Relaxed structures from a DFT study of these cases:
- solid Ti(C14H18Si2)(NEt2)2 (C14H18Si2 has SMILES C[Si]1(C)c2ccc[c-]2[Si](C)(C)c2ccc[c-]21); molecular crystal, 4 formula units per primitive cell, hypothetical packing copied from the Zr analogue
- gaseous Ti(C14H18Si2)(NEt2)2 (C14H18Si2 has SMILES C[Si]1(C)c2ccc[c-]2[Si](C)(C)c2ccc[c-]21); 4 formula units per primitive cell, hypothetical packing copied from the Zr analogue

They can include metastable forms, forms that only their symmetry keeps from distorting, and reference structures, such as a clean host or a free molecule. Many lattices were held, and may come from another functional.

The crystal (TiSi2C22H38N2), relaxed in rev-vdW-DF2 with the lattice free:
{"group": "P2_1/c", "cell": {"a": 7.829, "b": 9.047, "c": 31.814, "beta": 92.21}, "sites": [["C", "4e", 0.0008, 0.6152, 0.2933], ["C", "4e", 0.0566, 0.1418, 0.3247], ["C", "4e", 0.0804, 0.2159, 0.8045], ["C", "4e", 0.1076, 0.244, 0.5065], ["C", "4e", 0.115, 0.0839, 0.6201], ["C", "4e", 0.1168, 0.1368, 0.4693], ["C", "4e", 0.1324, 0.507, 0.6121], ["C", "4e", 0.1514, 0.5857, 0.5742], ["C", "4e", 0.1595, 0.6052, 0.6466], ["C", "4e", 0.1899, 0.7339, 0.5849], ["C", "4e", 0.1958, 0.7498, 0.1294], ["C", "4e", 0.2175, 0.0982, 0.3431], ["C", "4e", 0.2211, 0.5915, 0.4262], ["C", "4e", 0.2541, 0.177, 0.812], ["C", "4e", 0.2695, 0.597, 0.743], ["C", "4e", 0.3083, 0.5086, 0.2008], ["C", "4e", 0.3387, 0.2101, 0.336], ["C", "4e", 0.3553, 0.6027, 0.4625], ["C", "4e", 0.3848, 0.1881, 0.4395], ["C", "4e", 0.4301, 0.5259, 0.3761], ["C", "4e", 0.4416, 0.6738, 0.3528], ["C", "4e", 0.4573, 0.0313, 0.4337], ["H", "4e", 0.0123, 0.5971, 0.0393], ["H", "4e", 0.0226, 0.0523, 0.5947], ["H", "4e", 0.0376, 0.1553, 0.9969], ["H", "4e", 0.0416, 0.1928, 0.5328], ["H", "4e", 0.0602, 0.1772, 0.6373], ["H", "4e", 0.0757, 0.6242, 0.2649], ["H", "4e", 0.0845, 0.6411, 0.321], ["H", "4e", 0.101, 0.1097, 0.1144], ["H", "4e", 0.1013, 0.1989, 0.2096], ["H", "4e", 0.1017, 0.5562, 0.4399], ["H", "4e", 0.1412, 0.5401, 0.5426], ["H", "4e", 0.1875, 0.0366, 0.4803], ["H", "4e", 0.1966, 0.7044, 0.4134], ["H", "4e", 0.2135, 0.6782, 0.0626], ["H", "4e", 0.2182, 0.6081, 0.7746], ["H", "4e", 0.2332, 0.1228, 0.606], ["H", "4e", 0.2362, 0.2228, 0.0184], ["H", "4e", 0.2403, 0.5029, 0.861], ["H", "4e", 0.2504, 0.0841, 0.7178], ["H", "4e", 0.3033, 0.6692, 0.4881], ["H", "4e", 0.312, 0.0741, 0.8019], ["H", "4e", 0.343, 0.5944, 0.224], ["H", "4e", 0.3483, 0.0043, 0.2432], ["H", "4e", 0.3548, 0.6909, 0.7374], ["H", "4e", 0.3572, 0.6764, 0.3242], ["H", "4e", 0.3731, 0.5539, 0.9465], ["H", "4e", 0.3872, 0.0078, 0.975], ["H", "4e", 0.4076, 0.7318, 0.8727], ["H", "4e", 0.417, 0.5194, 0.0497], ["H", "4e", 0.4207, 0.2257, 0.4719], ["H", "4e", 0.426, 0.1912, 0.1569], ["H", "4e", 0.4277, 0.0322, 0.6876], ["H", "4e", 0.4491, 0.2349, 0.9186], ["H", "4e", 0.4725, 0.21, 0.3468], ["H", "4e", 0.4738, 0.0272, 0.0975], ["H", "4e", 0.4741, 0.0617, 0.8554], ["H", "4e", 0.4746, 0.0057, 0.4003], ["H", "4e", 0.4746, 0.6564, 0.4533], ["N", "4e", 0.1983, 0.2002, 0.4329], ["N", "4e", 0.2619, 0.0111, 0.8921], ["Si", "4e", 0.0936, 0.5739, 0.7017], ["Si", "4e", 0.1539, 0.5726, 0.1579], ["Ti", "4e", 0.1123, 0.1877, 0.882]]}

A free molecule (22 C, 38 H, 2 N, 2 Si and 1 Ti atoms), relaxed in rev-vdW-DF2:
65
pbc="F F F"
H -0.98 -2.98 -3.693
H -2.469 -2.616 -2.795
H -0.976 -3.024 -1.907
H -4.359 1.216 -2.511
H -3.028 0.78 -3.601
H -2.772 2.01 -2.341
H -2.166 -3.547 1.02
H -2.939 -2.208 0.133
H -3.211 -2.401 1.888
H -3.248 0.435 4.231
H -1.478 0.586 4.094
H -2.256 -1.005 3.91
H 0.136 -0.969 -2.79
H -1.322 -0.513 -3.669
H -3.156 0.278 -0.553
H -3.431 -0.954 -1.788
H -0.733 -1.946 2.298
H -0.47 -1.86 0.575
H -3.485 -0.115 1.86
H -2.61 1.408 2.009
H 2.233 -0.01 -3.912
H 2.374 1.759 -3.868
H 0.789 0.988 -3.618
H 4.569 0.803 -0.511
H 4.419 2.188 -1.631
H 4.631 0.538 -2.266
H 4.296 2.193 1.143
H 4.641 0.928 2.351
H 3.923 2.478 2.856
H 2.215 0.183 4.21
H 0.55 0.227 3.582
H 1.352 1.732 4.123
H -2.035 2.969 -0.12
H 2.004 -3.864 0.309
H -0.392 2.51 -2.199
H 1.572 -2.436 -1.902
H -0.646 2.536 2.149
H 2.286 -2.177 2.375
N -1.418 -0.331 -1.545
N -1.447 -0.182 1.358
C -1.375 -2.495 -2.786
C -3.27 1.055 -2.564
C -2.464 -2.489 1.084
C -2.361 0.069 3.692
C -0.959 -1.019 -2.75
C -2.852 -0.033 -1.565
C -1.23 -1.627 1.358
C -2.521 0.325 2.19
C 1.863 0.897 -3.407
C 4.15 1.131 -1.471
C 3.927 1.716 2.06
C 1.504 0.77 3.606
C -0.987 2.676 -0.055
C 1.972 -2.776 0.251
C -0.113 2.449 -1.149
C 1.737 -2.024 -0.905
C -0.247 2.468 1.138
C 2.116 -1.882 1.337
C 1.167 2.058 -0.647
C 1.744 -0.627 -0.574
C 1.074 2.075 0.807
C 1.994 -0.553 0.88
Si 2.289 0.87 -1.574
Si 2.187 1.014 1.873
Ti -0.309 0.343 -0.083

A free molecule (22 C, 38 H, 2 N, 2 Si and 1 Ti atoms), relaxed in rev-vdW-DF2:
65
pbc="F F F"
H 3.2 -3.832 0.001
H 1.865 -4.035 -1.165
H 1.509 -3.571 0.508
H 0.885 -2.401 -4.342
H 0.375 -3.342 -2.917
H 2.102 -2.992 -3.195
H -0.872 -3.155 -0.966
H -1.957 -2.899 -2.355
H -2.509 -3.889 -0.983
H -4.159 1.063 -2.865
H -3.591 1.672 -1.29
H -4.462 0.129 -1.383
H 2.802 -1.423 0.167
H 3.08 -1.839 -1.511
H 1.668 -0.539 -2.949
H -0.065 -0.85 -2.741
H -3.553 -1.655 -0.824
H -2.463 -1.932 0.521
H -2.575 -0.799 -2.829
H -1.702 0.71 -2.636
H 4.295 0.024 2.016
H 4.671 1.574 1.238
H 3.943 0.261 0.286
H 2.892 3.68 2.726
H 3.423 2.327 3.752
H 1.729 2.847 3.793
H 0.225 4.161 3.059
H -0.905 3.359 4.182
H -1.511 4.519 2.978
H -3.29 3.202 1.116
H -3.478 2.158 2.539
H -3.205 1.429 0.931
H 0.286 1.574 -2.913
H -0.688 -2.696 1.689
H 2.508 1.24 -1.46
H 1.833 -1.822 1.874
H -1.652 2.5 -1.276
H -2.324 -0.571 2.043
N 1.083 -1.31 -1.057
N -1.773 -0.507 -0.9
C 2.222 -3.433 -0.318
C 1.084 -2.581 -3.273
C -1.92 -2.998 -1.259
C -3.726 0.765 -1.896
C 2.346 -1.946 -0.684
C 0.93 -1.256 -2.513
C -2.483 -1.757 -0.561
C -2.394 0.035 -2.118
C 3.938 0.751 1.269
C 2.592 2.7 3.132
C -0.774 3.717 3.149
C -2.936 2.27 1.586
C 0.387 1.79 -1.852
C -0.385 -1.668 1.876
C 1.561 1.63 -1.085
C 0.947 -1.2 1.964
C -0.626 2.284 -0.99
C -1.236 -0.554 2.067
C 1.295 2.018 0.26
C 0.944 0.201 2.19
C -0.099 2.435 0.315
C -0.448 0.615 2.259
Si 2.267 1.454 1.762
Si -1.087 2.345 1.899
Ti -0.039 0.016 -0.041
